Relaxed structures from a DFT study of P on Si's site at the C core of the basal 90° Shockley partial in SiC (P63mc)

They can include metastable forms and reference structures, such as a clean host or a free molecule. Learned potentials proposed many of the starting structures, and made any amorphous part.

The defect in the dipole's cell (C448PSi447, charge -1), relaxed in r2SCAN:
896
Lattice="19.5527 -20.1928 -1.5565 17.7566 20.1928 1.5522 0 0 12.3107" pbc="T T T"
C 8.89 -5.505 -0.064
C 17.577 -17.965 -0.012
Si 19.37 -17.343 -0.006
C 19.455 -15.449 -0.007
Si 15.939 -14.795 -0.009
Si 21.244 -14.825 -0.007
C 15.97 -12.905 -0.01
C 21.284 -12.921 -0.009
Si 14.206 -12.274 -0.011
Si 19.513 -12.288 -0.009
Si 24.854 -12.312 -0.015
C 14.205 -10.402 -0.013
C 19.521 -10.396 -0.01
C 24.866 -10.399 -0.011
Si 12.428 -9.789 -0.015
Si 17.742 -9.765 -0.011
Si 23.084 -9.756 -0.01
Si 28.433 -9.761 -0.013
C 12.411 -7.917 -0.02
C 17.721 -7.873 -0.012
C 23.076 -7.845 -0.009
C 28.442 -7.83 -0.007
Si 8.883 -7.349 -0.035
Si 14.17 -7.282 -0.013
Si 19.489 -7.24 -0.01
Si 24.858 -7.198 -0.007
Si 30.235 -7.205 -0.015
C 14.131 -5.409 -0.011
C 19.437 -5.351 -0.01
C 24.829 -5.286 -0.003
C 30.26 -5.288 -0.019
Si 10.644 -4.882 -0.032
Si 5.409 -4.816 -0.024
Si 15.871 -4.746 -0.01
Si 21.2 -4.706 -0.01
Si 32.081 -4.689 -0.01
Si 26.618 -4.618 0.032
C 10.673 -3.062 -0.035
C 5.482 -2.934 -0.019
C 15.773 -2.855 -0.003
C 21.086 -2.811 -0.013
C 32.162 -2.783 -0.015
Si 13.979 -2.251 -0.008
Si 3.789 -2.241 0.011
Si 19.264 -2.197 -0.008
Si 24.641 -2.116 0.011
Si 30.374 -2.107 -0.028
C 13.758 -0.362 0.016
C 19.056 -0.312 -0.006
C 36.008 -0.304 -0.003
C 26.563 -2.684 0.092
C 4.055 -0.35 0.069
Si 5.947 0.222 0.117
Si 27.169 0.537 0.371
Si 8.039 -4.85 1.449
C 8.091 -2.994 1.35
Si 25.078 0.534 1.403
C 20.23 -17.98 1.536
C 22.12 -15.466 1.533
C 16.806 -15.432 1.529
Si 23.921 -14.852 1.528
Si 18.585 -14.809 1.53
C 13.326 -12.883 1.528
C 18.623 -12.912 1.529
C 23.954 -12.939 1.526
Si 16.857 -12.281 1.528
Si 22.179 -12.296 1.529
C 11.549 -10.411 1.526
C 16.86 -10.398 1.527
C 22.191 -10.394 1.529
C 27.54 -10.407 1.526
Si 9.772 -9.804 1.524
Si 15.084 -9.775 1.526
Si 20.408 -9.762 1.529
Si 25.76 -9.754 1.528
C 9.764 -7.942 1.512
C 15.064 -7.895 1.524
C 20.391 -7.862 1.529
C 25.762 -7.831 1.531
Si 11.528 -7.32 1.524
Si 16.823 -7.255 1.527
Si 22.167 -7.225 1.53
Si 27.549 -7.188 1.536
C 11.506 -5.462 1.524
C 6.263 -5.448 1.515
C 16.773 -5.371 1.528
C 22.119 -5.331 1.53
C 27.556 -5.267 1.548
Si 13.236 -4.781 1.523
Si 18.525 -4.725 1.529
Si 23.891 -4.676 1.533
Si 29.384 -4.656 1.534
C 2.885 -2.872 1.544
C 13.159 -2.89 1.534
C 18.412 -2.832 1.531
C 23.776 -2.782 1.535
C 29.454 -2.758 1.534
Si 6.376 -2.364 1.516
Si 11.376 -2.32 1.495
Si 16.605 -2.213 1.536
Si 21.937 -2.175 1.531
Si 33.116 -2.173 1.529
C 11.124 -0.433 1.524
C 16.386 -0.329 1.549
C 21.693 -0.293 1.528
C 33.358 -0.281 1.502
Si 19.892 0.328 1.536
Si 35.16 0.336 1.526
Si 29.925 0.395 1.525
C 8.992 2.1 1.51
C 14.383 2.181 1.544
C 19.726 2.221 1.539
Si 10.786 2.794 1.528
Si 16.152 2.819 1.541
Si 21.468 2.865 1.538
Si 31.857 2.894 1.545
C 5.251 4.694 1.542
C 10.694 4.681 1.534
C 16.07 4.714 1.541
C 21.397 4.749 1.544
C 31.921 4.78 1.544
Si 7.06 5.302 1.517
Si 12.479 5.325 1.54
Si 17.838 5.355 1.541
Si 28.426 5.459 1.548
C 7.079 7.228 1.532
C 12.447 7.234 1.542
C 17.8 7.251 1.543
C 23.119 7.282 1.547
C 28.426 7.322 1.543
Si 10.656 7.855 1.54
Si 16.015 7.871 1.543
Si 21.342 7.888 1.545
Si 26.651 7.917 1.548
C 10.659 9.774 1.544
C 16.008 9.766 1.544
C 21.329 9.764 1.544
C 26.644 9.775 1.538
Si 14.23 10.403 1.545
Si 19.559 10.396 1.544
Si 24.868 10.385 1.54
C 24.866 12.249 1.535
C 14.252 12.31 1.548
C 19.571 12.286 1.546
Si 16.041 12.93 1.548
Si 21.348 12.898 1.542
C 21.387 14.778 1.544
Si 27.661 -2.093 1.608
C 1.342 -0.318 1.552
Si 3.155 0.298 1.567
Si 14.548 0.281 1.574
C 3.353 2.192 1.555
C 30.082 2.288 1.559
C 24.911 2.386 1.551
Si 5.185 2.789 1.551
Si 26.662 2.992 1.602
C 26.665 4.846 1.574
Si 23.147 5.404 1.551
C 16.095 14.824 1.551
Si 17.892 15.449 1.551
C 18.002 17.345 1.557
Si 16.255 17.994 1.554
C 6.72 -0.528 1.748
C 28.155 -0.239 1.738
P 9.554 0.417 2.06
C 8.156 -0.516 2.515
Si 8.795 -2.362 2.917
Si 8.882 -7.33 3.044
C 8.876 -5.471 3.019
Si 10.615 -4.823 3.044
C 10.57 -2.925 3.048
Si 24.682 -2.12 3.044
C 24.411 -0.237 3
C 30.818 -0.249 3.016
Si 22.554 0.36 3.047
Si 7.922 2.755 3.035
C 7.952 4.663 3.046
C 17.573 -17.964 3.068
Si 19.367 -17.342 3.072
C 19.452 -15.448 3.07
Si 15.95 -14.782 3.069
Si 21.242 -14.824 3.071
C 15.977 -12.897 3.068
C 21.283 -12.921 3.068
Si 14.208 -12.276 3.068
Si 19.511 -12.288 3.069
Si 24.854 -12.31 3.064
C 14.206 -10.405 3.066
C 19.52 -10.396 3.068
C 24.866 -10.397 3.067
Si 12.431 -9.792 3.063
Si 17.741 -9.766 3.067
Si 23.084 -9.756 3.068
Si 28.433 -9.759 3.068
C 12.418 -7.926 3.057
C 17.72 -7.874 3.066
C 23.076 -7.845 3.068
C 28.442 -7.829 3.076
Si 14.172 -7.28 3.06
Si 19.488 -7.241 3.067
Si 24.858 -7.199 3.07
Si 30.235 -7.205 3.078
C 14.132 -5.405 3.058
C 19.435 -5.352 3.068
C 24.832 -5.289 3.069
C 30.262 -5.288 3.085
Si 5.413 -4.814 3.065
Si 15.871 -4.743 3.065
Si 21.198 -4.708 3.069
Si 32.087 -4.697 3.076
Si 26.621 -4.621 3.076
C 5.497 -2.939 3.074
C 15.767 -2.852 3.071
C 21.08 -2.816 3.068
C 32.181 -2.802 3.08
C 26.572 -2.688 3.079
Si 3.787 -2.249 3.082
Si 13.971 -2.234 3.075
Si 19.261 -2.198 3.07
Si 30.412 -2.111 3.071
C 13.685 -0.362 3.126
C 3.962 -0.349 3.115
C 19.045 -0.315 3.068
C 35.997 -0.302 3.076
Si 0.501 0.32 3.094
Si 17.24 0.31 3.077
Si 32.562 0.361 3.053
C 6.062 2.136 3.081
C 11.685 2.148 3.091
C 17.072 2.205 3.077
C 22.355 2.247 3.079
C 32.709 2.255 3.078
C 27.526 2.377 3.149
Si 2.487 2.828 3.097
Si 13.467 2.788 3.09
Si 18.824 2.843 3.076
Si 24.071 2.93 3.1
Si 34.485 2.871 3.079
Si 29.276 2.999 3.094
C 13.385 4.691 3.081
C 18.742 4.731 3.079
C 24.031 4.801 3.1
C 29.3 4.851 3.083
Si 9.762 5.288 3.074
Si 15.161 5.339 3.082
Si 20.501 5.374 3.082
Si 25.783 5.445 3.107
Si 31.07 5.437 3.083
C 9.759 7.215 3.079
C 15.126 7.243 3.082
C 20.464 7.262 3.083
C 25.77 7.311 3.091
Si 7.978 7.864 3.075
Si 13.336 7.863 3.083
Si 18.684 7.879 3.082
Si 23.994 7.905 3.086
Si 29.31 7.92 3.082
C 13.333 9.77 3.085
C 18.673 9.765 3.083
C 23.984 9.77 3.08
Si 11.554 10.42 3.084
Si 16.9 10.4 3.083
Si 22.213 10.393 3.081
C 11.568 12.345 3.087
C 16.919 12.298 3.086
C 22.219 12.273 3.081
Si 18.701 12.919 3.085
Si 23.995 12.876 3.073
Si 13.367 12.952 3.086
C 18.753 14.807 3.088
C 13.411 14.852 3.087
Si 20.54 15.427 3.086
Si 15.222 15.467 3.089
C 15.326 17.366 3.09
Si 18.911 17.978 3.097
Si 5.759 0.235 3.155
Si 11.73 0.24 3.176
Si 27.875 0.565 3.444
Si 8.321 0.226 4.322
C 8.052 -3.001 4.509
Si 29.969 0.54 4.474
C 8.773 2.102 4.544
C 20.227 -17.979 4.611
Si 22.036 -17.361 4.618
C 22.118 -15.464 4.61
C 16.804 -15.435 4.608
Si 18.584 -14.81 4.61
Si 23.919 -14.849 4.606
C 13.322 -12.89 4.607
C 18.623 -12.913 4.608
C 23.953 -12.936 4.604
Si 16.857 -12.281 4.608
Si 22.179 -12.295 4.607
C 11.549 -10.41 4.602
C 16.86 -10.398 4.606
C 22.191 -10.394 4.607
C 27.539 -10.407 4.604
Si 9.772 -9.803 4.598
Si 15.084 -9.773 4.604
Si 20.409 -9.761 4.606
Si 25.76 -9.753 4.607
C 9.764 -7.94 4.584
C 15.062 -7.891 4.601
C 20.393 -7.86 4.606
C 25.76 -7.829 4.61
Si 11.527 -7.318 4.586
Si 16.823 -7.254 4.604
Si 22.169 -7.223 4.607
Si 27.544 -7.178 4.615
C 6.257 -5.462 4.599
C 11.507 -5.455 4.576
C 16.772 -5.371 4.604
C 22.126 -5.325 4.607
C 27.534 -5.243 4.627
Si 8.02 -4.861 4.561
Si 13.247 -4.794 4.597
Si 18.524 -4.725 4.606
Si 23.903 -4.669 4.607
Si 29.338 -4.604 4.611
C 2.888 -2.866 4.623
C 13.183 -2.917 4.604
C 18.411 -2.833 4.608
C 23.81 -2.766 4.598
C 29.336 -2.63 4.606
Si 11.415 -2.36 4.62
Si 6.369 -2.295 4.62
Si 16.608 -2.215 4.609
Si 21.949 -2.173 4.6
Si 33.127 -2.174 4.61
C 1.349 -0.317 4.642
C 16.405 -0.329 4.616
C 21.695 -0.293 4.576
C 33.359 -0.282 4.608
Si 14.584 0.285 4.621
Si 19.892 0.328 4.596
Si 35.158 0.337 4.619
Si 25.118 0.387 4.599
C 3.361 2.189 4.641
C 14.405 2.183 4.621
C 19.722 2.221 4.613
C 24.958 2.285 4.632
C 30.14 2.39 4.622
Si 10.68 2.688 4.603
Si 5.196 2.784 4.64
Si 16.164 2.824 4.618
Si 21.462 2.865 4.615
Si 31.891 2.937 4.619
C 10.655 4.628 4.616
C 5.253 4.692 4.624
C 16.075 4.716 4.619
C 21.395 4.751 4.62
C 26.663 4.833 4.649
C 31.941 4.809 4.62
Si 7.06 5.306 4.606
Si 12.455 5.298 4.617
Si 17.842 5.357 4.619
Si 23.141 5.417 4.627
Si 28.426 5.448 4.632
C 7.079 7.231 4.613
C 12.437 7.22 4.619
C 17.801 7.253 4.621
C 23.115 7.291 4.624
C 28.426 7.315 4.623
Si 10.654 7.858 4.619
Si 16.016 7.872 4.621
Si 21.34 7.892 4.622
Si 26.651 7.916 4.626
C 10.658 9.776 4.622
C 16.008 9.767 4.622
C 21.328 9.768 4.62
C 26.644 9.775 4.616
Si 14.231 10.406 4.623
Si 19.558 10.398 4.622
Si 24.869 10.388 4.617
C 14.251 12.313 4.625
C 19.572 12.287 4.623
C 24.868 12.257 4.612
Si 16.041 12.931 4.625
Si 21.349 12.9 4.621
C 16.095 14.825 4.627
C 21.389 14.779 4.622
Si 17.892 15.451 4.628
C 18.001 17.349 4.634
Si 16.252 17.995 4.631
Si 27.379 -2.064 4.674
C 6.564 -0.401 4.712
Si 3.168 0.296 4.67
Si 26.668 2.973 4.676
C 11.026 -0.538 4.834
C 26.893 -0.233 4.799
C 9.487 -0.553 5.507
Si 8.971 -2.381 5.993
C 17.577 -17.965 6.144
C 19.455 -15.449 6.149
Si 15.939 -14.795 6.146
C 15.97 -12.905 6.145
C 21.284 -12.921 6.147
Si 14.206 -12.274 6.144
Si 19.513 -12.288 6.146
Si 24.853 -12.31 6.143
C 14.205 -10.403 6.141
C 19.521 -10.396 6.145
C 24.865 -10.397 6.145
Si 12.429 -9.789 6.14
Si 17.742 -9.765 6.144
Si 23.084 -9.756 6.146
Si 28.433 -9.761 6.144
C 12.412 -7.918 6.132
C 17.721 -7.873 6.142
C 23.076 -7.845 6.147
C 28.442 -7.83 6.149
Si 8.882 -7.344 6.123
Si 14.17 -7.281 6.14
Si 19.489 -7.24 6.145
Si 24.858 -7.198 6.149
Si 30.235 -7.205 6.141
C 8.887 -5.497 6.097
C 14.131 -5.406 6.141
C 19.437 -5.351 6.144
C 30.26 -5.288 6.136
Si 10.643 -4.884 6.133
Si 5.411 -4.811 6.138
Si 15.873 -4.747 6.144
Si 21.201 -4.706 6.145
Si 32.081 -4.689 6.145
C 10.653 -3.057 6.136
C 5.486 -2.931 6.143
C 15.776 -2.857 6.149
C 21.088 -2.811 6.141
C 32.162 -2.783 6.14
Si 13.987 -2.252 6.15
Si 19.267 -2.197 6.144
Si 30.374 -2.107 6.128
C 19.061 -0.312 6.146
C 24.233 -0.261 6.103
C 30.641 -0.216 6.08
Si 22.489 0.35 6.127
Si 32.495 0.371 6.126
C 11.692 2.123 6.139
Si 7.941 2.735 6.117
Si 13.467 2.793 6.149
C 7.953 4.659 6.141
Si 19.37 -17.343 6.151
Si 21.244 -14.825 6.15
C 24.829 -5.286 6.153
Si 26.618 -4.618 6.187
C 26.564 -2.684 6.247
Si 3.788 -2.239 6.171
Si 24.641 -2.116 6.167
C 13.789 -0.364 6.172
C 4.026 -0.344 6.228
C 36.007 -0.304 6.152
Si 11.99 0.224 6.214
Si 0.496 0.321 6.171
Si 17.245 0.311 6.155
C 6.085 2.146 6.195
C 17.073 2.205 6.158
C 22.346 2.246 6.15
C 32.698 2.256 6.157
C 27.514 2.354 6.227
Si 18.827 2.841 6.156
Si 24.065 2.934 6.154
Si 29.268 2.947 6.176
Si 34.481 2.867 6.16
C 13.385 4.691 6.155
C 18.743 4.73 6.158
C 24.028 4.802 6.158
C 29.293 4.819 6.169
Si 9.759 5.286 6.152
Si 15.162 5.339 6.155
Si 20.502 5.373 6.16
Si 25.782 5.443 6.181
Si 31.063 5.426 6.161
C 9.759 7.216 6.156
C 15.126 7.242 6.158
C 20.465 7.262 6.16
C 25.77 7.309 6.167
Si 7.978 7.866 6.155
Si 13.336 7.861 6.157
Si 18.684 7.879 6.16
Si 23.994 7.905 6.163
Si 29.31 7.922 6.159
C 13.335 9.768 6.16
C 18.673 9.766 6.161
C 23.984 9.771 6.157
Si 11.556 10.416 6.162
Si 16.9 10.4 6.161
Si 22.212 10.392 6.159
C 11.574 12.334 6.165
C 16.919 12.299 6.163
C 22.217 12.27 6.159
Si 13.369 12.949 6.166
Si 18.701 12.919 6.163
Si 23.993 12.869 6.154
C 13.417 14.849 6.169
C 18.753 14.809 6.165
Si 20.541 15.431 6.165
Si 15.225 15.466 6.168
C 15.333 17.364 6.171
Si 18.912 17.979 6.176
Si 5.894 0.243 6.284
Si 27.169 0.537 6.526
Si 9.398 0.21 7.335
Si 8.038 -4.847 7.626
C 8.094 -2.998 7.557
Si 25.078 0.534 7.558
C 8.974 2.112 7.577
C 20.229 -17.98 7.694
C 22.12 -15.466 7.692
C 16.806 -15.433 7.685
Si 23.923 -14.854 7.687
Si 18.585 -14.809 7.686
C 13.326 -12.883 7.683
C 18.623 -12.913 7.685
C 23.954 -12.94 7.684
Si 16.857 -12.281 7.683
Si 22.18 -12.297 7.686
C 11.549 -10.412 7.68
C 16.86 -10.399 7.682
C 22.191 -10.395 7.685
C 27.54 -10.409 7.683
Si 9.772 -9.806 7.678
Si 15.084 -9.776 7.68
Si 20.409 -9.762 7.684
Si 25.761 -9.756 7.684
C 9.765 -7.945 7.665
C 15.064 -7.895 7.677
C 20.391 -7.862 7.684
C 25.762 -7.832 7.687
Si 11.529 -7.324 7.677
Si 16.824 -7.256 7.681
Si 22.167 -7.226 7.685
Si 27.549 -7.188 7.692
C 6.262 -5.451 7.673
C 11.51 -5.47 7.677
C 16.775 -5.372 7.681
C 22.119 -5.331 7.686
C 27.556 -5.267 7.703
Si 13.239 -4.787 7.679
Si 18.527 -4.726 7.683
Si 23.891 -4.676 7.689
Si 29.384 -4.656 7.689
C 2.882 -2.872 7.699
C 13.171 -2.897 7.687
C 18.418 -2.834 7.684
C 23.776 -2.782 7.69
C 29.454 -2.758 7.69
Si 6.384 -2.358 7.684
Si 11.391 -2.319 7.676
Si 16.614 -2.216 7.688
Si 21.938 -2.175 7.686
Si 33.116 -2.173 7.684
C 11.15 -0.425 7.728
C 1.335 -0.317 7.712
C 16.406 -0.331 7.701
C 21.693 -0.293 7.684
C 33.358 -0.281 7.658
Si 3.143 0.3 7.731
Si 14.588 0.285 7.721
Si 19.893 0.328 7.692
Si 35.16 0.336 7.682
Si 29.925 0.395 7.68
C 3.348 2.194 7.715
C 14.389 2.18 7.698
C 19.727 2.22 7.695
C 30.082 2.288 7.714
C 24.911 2.386 7.706
Si 5.18 2.794 7.712
Si 10.759 2.758 7.671
Si 16.156 2.822 7.696
Si 21.469 2.865 7.694
Si 31.858 2.894 7.7
C 5.247 4.699 7.701
C 10.692 4.665 7.688
C 16.071 4.714 7.696
C 21.397 4.749 7.699
C 26.665 4.846 7.729
C 31.921 4.78 7.699
Si 7.056 5.309 7.68
Si 12.472 5.317 7.695
Si 17.839 5.356 7.697
Si 23.147 5.404 7.706
Si 28.426 5.459 7.704
C 7.077 7.233 7.691
C 12.446 7.23 7.697
C 17.8 7.252 7.698
C 23.119 7.282 7.702
C 28.426 7.322 7.698
Si 10.656 7.855 7.697
Si 16.014 7.87 7.698
Si 21.343 7.888 7.699
Si 26.651 7.917 7.703
C 10.659 9.775 7.7
C 16.008 9.766 7.7
C 21.33 9.766 7.698
C 26.644 9.776 7.693
Si 14.23 10.403 7.701
Si 19.559 10.397 7.699
Si 24.868 10.386 7.696
C 14.252 12.31 7.704
C 19.572 12.287 7.701
C 24.866 12.252 7.691
Si 16.041 12.93 7.703
Si 21.349 12.9 7.699
C 16.095 14.824 7.706
C 21.388 14.779 7.7
Si 17.892 15.45 7.706
C 18.002 17.346 7.712
Si 16.255 17.994 7.709
Si 27.66 -2.093 7.763
Si 26.662 2.991 7.757
C 6.697 -0.51 7.875
C 28.155 -0.239 7.893
C 8.189 -0.48 8.543
Si 7.949 2.707 9.146
C 17.573 -17.964 9.224
Si 19.366 -17.342 9.229
C 19.452 -15.448 9.226
Si 15.95 -14.782 9.224
Si 21.242 -14.824 9.227
C 15.977 -12.898 9.223
C 21.282 -12.921 9.224
Si 14.208 -12.276 9.224
Si 19.511 -12.288 9.224
Si 24.858 -12.317 9.22
C 14.207 -10.405 9.221
C 19.52 -10.396 9.223
C 24.868 -10.402 9.223
Si 12.432 -9.794 9.218
Si 17.741 -9.766 9.222
Si 23.086 -9.758 9.223
Si 28.434 -9.761 9.224
C 12.419 -7.929 9.211
C 17.72 -7.875 9.221
C 23.077 -7.846 9.224
C 28.442 -7.83 9.232
Si 8.883 -7.338 9.2
Si 14.173 -7.285 9.214
Si 19.488 -7.241 9.223
Si 24.858 -7.2 9.225
Si 30.235 -7.205 9.233
C 8.879 -5.488 9.176
C 14.137 -5.412 9.211
C 19.435 -5.353 9.224
C 24.832 -5.289 9.225
C 30.262 -5.288 9.241
Si 5.411 -4.817 9.221
Si 10.615 -4.829 9.198
Si 15.875 -4.747 9.22
Si 21.198 -4.708 9.224
Si 32.087 -4.697 9.231
Si 26.621 -4.621 9.232
C 10.586 -2.958 9.195
C 5.49 -2.941 9.227
C 15.781 -2.855 9.222
C 21.081 -2.816 9.224
C 32.181 -2.802 9.236
C 26.571 -2.688 9.234
Si 8.838 -2.265 9.158
Si 13.99 -2.251 9.229
Si 3.785 -2.249 9.238
Si 19.262 -2.199 9.226
Si 24.682 -2.12 9.199
Si 30.412 -2.111 9.227
C 19.047 -0.315 9.225
C 35.996 -0.302 9.234
C 24.41 -0.237 9.155
C 30.818 -0.249 9.171
Si 17.246 0.31 9.236
Si 22.553 0.36 9.203
Si 32.562 0.361 9.209
C 6.07 2.126 9.232
C 11.673 2.116 9.232
C 17.072 2.204 9.234
C 22.355 2.246 9.235
C 32.709 2.255 9.233
Si 13.454 2.781 9.239
Si 18.825 2.843 9.232
Si 34.485 2.871 9.234
Si 29.276 2.999 9.249
C 7.957 4.638 9.194
C 13.381 4.684 9.234
C 18.742 4.73 9.235
C 29.3 4.851 9.238
Si 9.762 5.277 9.224
Si 15.159 5.335 9.236
Si 20.501 5.374 9.237
Si 31.07 5.437 9.238
C 9.759 7.209 9.233
C 15.124 7.24 9.237
C 20.464 7.262 9.237
C 25.77 7.311 9.246
Si 7.979 7.859 9.233
Si 13.334 7.861 9.238
Si 18.684 7.878 9.237
Si 23.994 7.904 9.241
Si 29.31 7.92 9.237
C 13.333 9.769 9.24
C 18.673 9.765 9.238
C 23.984 9.769 9.234
Si 11.554 10.42 9.239
Si 16.9 10.4 9.239
Si 22.213 10.393 9.237
C 11.569 12.345 9.242
C 16.919 12.298 9.241
C 22.219 12.272 9.236
Si 18.7 12.919 9.24
Si 23.995 12.875 9.23
Si 13.367 12.952 9.241
C 18.752 14.807 9.243
C 13.411 14.852 9.242
Si 20.539 15.428 9.242
Si 15.222 15.467 9.244
C 15.326 17.366 9.246
C 3.965 -0.351 9.271
C 13.737 -0.365 9.265
Si 5.767 0.229 9.302
Si 11.874 0.2 9.297
Si 0.5 0.32 9.254
C 27.526 2.377 9.304
Si 2.487 2.828 9.256
Si 24.07 2.93 9.256
C 24.031 4.801 9.256
Si 25.783 5.445 9.262
Si 18.909 17.979 9.253
Si 27.875 0.564 9.599
Si 8.362 0.188 10.365
Si 29.969 0.54 10.629
C 9.766 -7.947 10.739
Si 11.528 -7.321 10.741
C 11.512 -5.464 10.73
Si 8.012 -4.878 10.71
C 8.026 -3.05 10.66
Si 11.443 -2.37 10.743
C 21.694 -0.293 10.733
C 8.807 2.064 10.679
C 20.229 -17.979 10.766
C 22.119 -15.465 10.764
C 16.804 -15.435 10.764
Si 23.922 -14.854 10.759
Si 18.584 -14.81 10.765
C 13.323 -12.89 10.763
C 18.623 -12.913 10.764
C 23.954 -12.941 10.758
Si 16.857 -12.281 10.763
Si 22.179 -12.297 10.761
C 11.55 -10.412 10.758
C 16.86 -10.398 10.762
C 22.191 -10.395 10.762
C 27.539 -10.41 10.759
Si 9.773 -9.807 10.754
Si 15.084 -9.774 10.759
Si 20.409 -9.761 10.762
Si 25.761 -9.755 10.761
C 15.062 -7.892 10.757
C 20.393 -7.86 10.762
C 25.761 -7.83 10.765
Si 16.822 -7.255 10.76
Si 22.169 -7.223 10.763
Si 27.544 -7.179 10.77
C 6.248 -5.479 10.752
C 16.772 -5.371 10.761
C 22.126 -5.326 10.763
C 27.534 -5.244 10.782
Si 13.254 -4.802 10.751
Si 18.524 -4.726 10.763
Si 23.903 -4.669 10.762
Si 29.338 -4.604 10.766
C 2.886 -2.868 10.778
C 13.21 -2.937 10.754
C 18.412 -2.834 10.765
C 23.81 -2.766 10.754
C 29.336 -2.63 10.762
Si 6.38 -2.314 10.765
Si 16.609 -2.217 10.768
Si 21.949 -2.173 10.756
Si 33.127 -2.174 10.766
Si 27.379 -2.064 10.829
C 6.615 -0.42 10.836
C 1.354 -0.318 10.8
C 16.405 -0.331 10.775
C 33.358 -0.282 10.764
Si 3.178 0.294 10.827
Si 14.589 0.284 10.789
Si 19.891 0.327 10.754
Si 35.157 0.337 10.775
Si 25.118 0.387 10.754
C 3.367 2.186 10.797
C 14.398 2.181 10.774
C 19.721 2.22 10.769
C 24.958 2.285 10.787
C 30.14 2.39 10.778
Si 10.686 2.673 10.751
Si 5.208 2.772 10.792
Si 16.16 2.823 10.773
Si 21.462 2.865 10.771
Si 31.891 2.937 10.774
Si 26.668 2.973 10.831
C 10.658 4.618 10.765
C 5.259 4.681 10.781
C 16.074 4.714 10.773
C 21.394 4.751 10.775
C 26.663 4.833 10.804
C 31.94 4.808 10.775
Si 7.073 5.276 10.76
Si 12.454 5.294 10.771
Si 17.841 5.356 10.774
Si 23.141 5.417 10.782
Si 28.426 5.448 10.787
C 7.084 7.213 10.77
C 12.437 7.217 10.774
C 17.801 7.252 10.776
C 23.115 7.29 10.779
C 28.426 7.315 10.778
Si 10.654 7.854 10.772
Si 16.015 7.871 10.775
Si 21.34 7.89 10.776
Si 26.652 7.915 10.782
C 10.658 9.774 10.777
C 16.008 9.766 10.777
C 21.327 9.766 10.775
C 26.644 9.773 10.771
Si 14.231 10.406 10.777
Si 19.558 10.397 10.777
Si 24.869 10.385 10.772
C 14.251 12.313 10.78
C 19.57 12.286 10.778
C 24.867 12.251 10.767
Si 16.041 12.931 10.78
Si 21.347 12.898 10.776
C 16.094 14.825 10.782
C 21.387 14.777 10.777
Si 17.892 15.451 10.783
C 18 17.349 10.79
Si 16.251 17.994 10.787
C 11.112 -0.547 10.859
C 26.893 -0.233 10.954
C 9.607 -0.819 11.112
Si 9.019 -2.327 12.042
C 30.64 -0.216 12.236
C 24.233 -0.261 12.258
Si 11.931 0.23 12.317
Si 0.498 0.321 12.325
Si 17.237 0.31 12.317
Si 22.489 0.35 12.283
Si 32.495 0.371 12.282
C 6.102 2.122 12.35
C 11.681 2.131 12.297
C 17.07 2.204 12.313
C 22.346 2.246 12.305
C 32.697 2.256 12.312
Si 7.964 2.661 12.269
Si 2.486 2.831 12.327
Si 13.462 2.79 12.305
Si 18.824 2.84 12.311
Si 24.065 2.934 12.309
Si 29.268 2.947 12.332
Si 34.48 2.868 12.316
C 7.971 4.614 12.304
C 13.384 4.69 12.31
C 18.742 4.729 12.313
C 24.028 4.802 12.314
C 29.293 4.819 12.325
Si 9.763 5.278 12.301
Si 15.161 5.338 12.311
Si 20.501 5.373 12.315
Si 25.783 5.443 12.336
Si 31.063 5.425 12.316
C 9.759 7.21 12.31
C 15.126 7.241 12.313
C 20.464 7.262 12.316
C 25.77 7.309 12.323
Si 7.98 7.861 12.307
Si 13.336 7.861 12.311
Si 18.684 7.878 12.315
Si 23.994 7.904 12.318
Si 29.31 7.921 12.315
C 13.335 9.768 12.314
C 18.673 9.765 12.316
C 23.984 9.768 12.313
Si 11.556 10.415 12.316
Si 16.899 10.4 12.316
Si 22.21 10.388 12.314
C 11.574 12.333 12.32
C 16.918 12.298 12.318
C 22.213 12.264 12.314
Si 13.369 12.949 12.321
Si 18.701 12.919 12.318
Si 23.988 12.86 12.307
C 13.417 14.848 12.324
C 18.752 14.808 12.321
Si 20.54 15.429 12.319
Si 15.225 15.466 12.323
C 15.332 17.364 12.327
Si 18.912 17.979 12.332
C 27.514 2.354 12.383
